Relaxed surfaces of Ag2Au3 (P4/m)

Miller indices refer to the conventional cell with roughly a = 6.4 Å, c = 4.1 Å. A slab's termination, or an adsorbate's site, needn't be the most stable one. Unless it was free, the lattice is the bulk crystal's, which may come from another functional.

A (121) slab (20 Ag and 30 Au atoms), relaxed in PBEsol:
50
Lattice="7.6021 0 0 -3.1155 9.4246 0 0 0 23.8037" pbc="T T F"
Ag 4.414 0.708 7.176
Au -0.448 1.646 7.215
Au 2.261 2.573 7.206
Au 4.998 3.523 7.223
Ag 0.126 4.457 7.183
Au 2.849 5.406 7.224
Ag -2.016 6.353 7.2
Au 0.718 7.303 7.216
Ag 3.435 8.232 7.191
Au -1.419 9.193 7.219
Ag 0.212 8.89 9.55
Au 6.042 0.399 9.552
Ag 1.175 1.344 9.566
Au 3.907 2.279 9.578
Ag -0.963 3.235 9.553
Au 1.752 4.171 9.581
Au 4.496 5.12 9.567
Au -0.381 6.051 9.56
Ag 2.35 7.003 9.551
Au -2.532 7.944 9.558
Ag 0.095 0.11 11.896
Au 2.825 1.059 11.898
Ag 5.561 1.997 11.897
Au 0.686 2.941 11.902
Ag 3.412 3.884 11.907
Au -1.453 4.823 11.906
Ag 1.276 5.772 11.908
Au 3.996 6.713 11.911
Au -0.872 7.653 11.902
Au 1.862 8.593 11.892
Au 4.477 0.762 14.237
Au -0.381 1.711 14.223
Au 5.066 3.603 14.225
Ag 0.196 4.538 14.238
Au 0.788 7.363 14.245
Au -1.364 9.255 14.243
Ag 2.334 2.646 14.251
Au 2.931 5.482 14.251
Ag -1.956 6.417 14.254
Ag 3.508 8.304 14.253
Au 6.124 0.476 16.58
Ag 1.246 1.425 16.62
Au 3.975 2.359 16.581
Au -0.89 3.309 16.597
Au 1.819 4.236 16.589
Ag 4.559 5.174 16.627
Au -0.325 6.114 16.584
Ag 2.423 7.074 16.612
Au -2.462 8.004 16.587
Ag 0.271 8.954 16.604

A (111) slab (16 Ag and 24 Au atoms), relaxed in PBEsol with the first 14 atoms held:
40
Lattice="7.6021 0 0 2.2433 7.2636 0 0 0 26.2833" pbc="T T F"
Au 3.697 4.98 11.162
Ag 8.572 4.083 11.465
Au 5.849 3.194 11.776
Au 3.115 2.298 12.076
Au 7.984 1.403 12.376
Ag 5.261 0.514 12.686
Au 4.777 6.881 12.99
Ag 2.044 5.993 13.293
Au 6.917 5.103 13.599
Ag 4.187 4.213 13.905
Au 1.454 3.325 14.208
Ag 6.329 2.428 14.512
Au 3.606 1.539 14.823
Au 0.872 0.643 15.122
Ag 4.16 1.91 7.369
Au 1.508 1.002 7.681
Ag 6.388 0.207 7.872
Au 5.919 6.541 8.146
Ag 3.162 5.666 8.371
Au 8.035 4.837 8.729
Au 5.327 3.945 8.925
Au 2.561 3.108 9.29
Ag 7.457 2.209 9.567
Au 4.775 1.301 9.981
Ag 2.034 0.384 10.301
Au 9.166 6.768 10.573
Ag 6.42 5.854 10.871
Au 7.996 7.039 15.415
Ag 5.261 6.135 15.706
Au 2.544 5.198 15.996
Ag 7.395 4.338 16.261
Au 4.701 3.39 16.706
Ag 1.992 2.504 17.007
Au 6.841 1.654 17.348
Ag 4.115 0.784 17.621
Au 3.627 7.153 17.857
Au 8.503 6.323 18.172
Au 5.767 5.421 18.374
Ag 3.054 4.545 18.683
Au 7.931 3.731 18.842

A (001) slab (12 Ag and 18 Au atoms), relaxed in PBEsol with the first 10 atoms held:
30
Lattice="6.3826 0 0 0 6.3826 0 0 0 24.7241" pbc="T T F"
Au 0 0 11.33
Ag 3.827 1.276 11.33
Ag 1.276 2.555 11.33
Ag 5.106 3.827 11.33
Ag 2.555 5.106 11.33
Au 1.92 0.643 13.394
Au 5.739 1.92 13.394
Au 3.191 3.191 13.394
Au 0.643 4.463 13.394
Au 4.463 5.739 13.394
Ag 3.863 1.271 7.24
Ag 1.271 2.519 7.24
Ag 5.111 3.863 7.24
Ag 2.519 5.111 7.24
Au 0 0 7.26
Au 3.191 3.191 9.244
Au 1.929 0.646 9.275
Au 5.737 1.929 9.275
Au 0.646 4.454 9.275
Au 4.454 5.737 9.275
Au 0 0 15.462
Ag 3.83 1.279 15.457
Ag 1.279 2.552 15.457
Ag 5.103 3.83 15.457
Ag 2.552 5.103 15.457
Au 1.925 0.639 17.476
Au 5.743 1.925 17.476
Au 3.191 3.191 17.49
Au 0.639 4.457 17.476
Au 4.457 5.743 17.476

A (100) slab (16 Ag and 24 Au atoms), relaxed in PBEsol:
40
Lattice="6.3826 0 0 0 8.2593 0 0 0 27.1653" pbc="T T F"
Au 0.101 0 7.445
Au 1.892 2.028 7.997
Au 1.892 6.231 7.997
Ag 3.839 0 8.385
Ag 3.748 4.13 8.445
Au 5.656 2.115 9.043
Au 5.656 6.145 9.043
Ag 1.196 4.13 9.683
Ag 1.318 0 9.869
Au 3.223 2.078 10.409
Au 3.223 6.181 10.409
Ag 5.109 0 11.01
Ag 5.113 4.13 11
Au 0.641 2.076 11.665
Au 0.641 6.183 11.665
Ag 2.577 0 12.328
Ag 2.54 4.13 12.282
Au 4.465 2.069 12.938
Au 4.465 6.19 12.938
Au 0 0 13.58
Au 0 4.13 13.585
Au 1.918 2.061 14.228
Au 1.918 6.198 14.228
Ag 3.806 4.13 14.837
Ag 3.842 0 14.884
Au 5.741 2.054 15.5
Au 5.741 6.206 15.5
Ag 1.27 0 16.166
Ag 1.274 4.13 16.155
Au 3.16 2.052 16.756
Au 3.16 6.208 16.756
Ag 5.065 4.13 17.296
Ag 5.187 0 17.482
Au 0.727 2.015 18.123
Au 0.727 6.244 18.123
Ag 2.634 0 18.72
Ag 2.544 4.13 18.78
Au 4.491 2.101 19.169
Au 4.491 6.158 19.169
Au 6.282 4.13 19.72
